Relaxed crystal structures

Nb2PtSe6 (P-3m1), relaxed in r2SCAN:
{"group": "P-3m1", "cell": {"a": 3.56, "c": 19.512}, "sites": [["Pt", "1a", 0, 0, 0], ["Nb", "2c", 0, 0, 0.3301], ["Se", "2d", "1/3", "2/3", 0.0716], ["Se", "2d", "2/3", "1/3", 0.2457], ["Se", "2d", "2/3", "1/3", 0.4144]]}

Nb2PtS6 (P-3m1), relaxed in r2SCAN:
{"group": "P-3m1", "cell": {"a": 3.416, "c": 18.43}, "sites": [["Pt", "1a", 0, 0, 0], ["Nb", "2c", 0, 0, 0.3301], ["S", "2d", "1/3", "2/3", 0.0708], ["S", "2d", "2/3", "1/3", 0.2467], ["S", "2d", "2/3", "1/3", 0.4134]]}

Ta2PtS6 (P-3m1), relaxed in r2SCAN:
{"group": "P-3m1", "cell": {"a": 3.399, "c": 18.663}, "sites": [["Pt", "1a", 0, 0, 0], ["Ta", "2c", 0, 0, 0.3302], ["S", "2d", "1/3", "2/3", 0.0705], ["S", "2d", "2/3", "1/3", 0.248], ["S", "2d", "2/3", "1/3", 0.4124]]}

Ta4Pt3Se6S8 (P-3), relaxed in r2SCAN:
{"group": "P-3", "cell": {"a": 6.592, "c": 24.29}, "sites": [["Pt", "2c", 0, 0, 0.109], ["Pt", "2d", "1/3", "2/3", 0.109], ["Pt", "2d", "2/3", "1/3", 0.1083], ["Se", "6g", 0.6666, -0.0011, 0.0572], ["Se", "6g", 0.335, 0.0017, 0.1612], ["Ta", "2c", 0, 0, 0.3688], ["Ta", "6g", 0.4997, 0.0002, 0.3687], ["S", "2d", "2/3", "1/3", 0.304], ["S", "6g", 0.1675, 0.3334, 0.3043], ["S", "2d", "2/3", "1/3", 0.4331], ["S", "6g", 0.167, 0.3334, 0.4331]]}

Ta4Pt3Te6S8 (P-3), relaxed in r2SCAN:
{"group": "P-3", "cell": {"a": 6.781, "c": 24.856}, "sites": [["Pt", "2c", 0, 0, 0.1164], ["Pt", "2d", "1/3", "2/3", 0.1164], ["Pt", "2d", "2/3", "1/3", 0.1147], ["Te", "6g", 0.6665, -0.0022, 0.0594], ["Te", "6g", 0.3368, 0.0035, 0.1742], ["Ta", "2c", 0, 0, 0.3743], ["Ta", "6g", 0.5057, 0.0126, 0.3741], ["S", "2d", "2/3", "1/3", 0.3098], ["S", "6g", 0.1693, 0.336, 0.3131], ["S", "2d", "2/3", "1/3", 0.4375], ["S", "6g", 0.1686, 0.3365, 0.4348]]}

BiPtSe (P213), relaxed in PBEsol:
{"group": "P2_13", "cell": {"a": 6.445}, "sites": [["Pt", "4a", 0.9856, 0.9856, 0.9856], ["Bi", "4a", 0.6315, 0.6315, 0.6315], ["Se", "4a", 0.3801, 0.3801, 0.3801]]}

Ta3Pt3WSe6S8 (P-3), relaxed in r2SCAN:
{"group": "P-3", "cell": {"a": 6.548, "c": 24.243}, "sites": [["Pt", "2c", 0, 0, 0.1101], ["Pt", "2d", "1/3", "2/3", 0.1101], ["Pt", "2d", "2/3", "1/3", 0.1093], ["Se", "6g", 0.6666, -0.0012, 0.0577], ["Se", "6g", 0.3352, 0.0019, 0.1629], ["W", "2c", 0, 0, 0.3688], ["Ta", "6g", 0.5035, 0.008, 0.3688], ["S", "2d", "2/3", "1/3", 0.3026], ["S", "6g", 0.1661, 0.3308, 0.3053], ["S", "2d", "2/3", "1/3", 0.4346], ["S", "6g", 0.1656, 0.3307, 0.4323]]}

Ta3Pt3WSe6S8 (P312), relaxed in r2SCAN:
{"group": "P312", "cell": {"a": 6.536, "c": 12.659}, "sites": [["Pt", "1a", 0, 0, 0], ["Pt", "1c", "1/3", "2/3", 0], ["Pt", "1e", "2/3", "1/3", 0], ["Ta", "3k", 0.4956, 0.5044, 0.5], ["W", "1b", 0, 0, 0.5], ["Se", "6l", 0.0005, 0.3338, 0.899], ["S", "2h", "1/3", "2/3", 0.3728], ["S", "6l", 0.331, 0.1651, 0.3783]]}

Ta3Pt3WSe6S8 (P-3), relaxed in r2SCAN:
{"group": "P-3", "cell": {"a": 6.573, "c": 12.548}, "sites": [["Pt", "1a", 0, 0, 0], ["Pt", "2d", "1/3", "2/3", 0.0013], ["Ta", "3f", 0.5, 0, 0.5], ["W", "1b", 0, 0, 0.5], ["Se", "6g", 0.0029, 0.335, 0.8989], ["S", "2d", "1/3", "2/3", 0.6243], ["S", "6g", 0.1646, 0.3299, 0.3772]]}
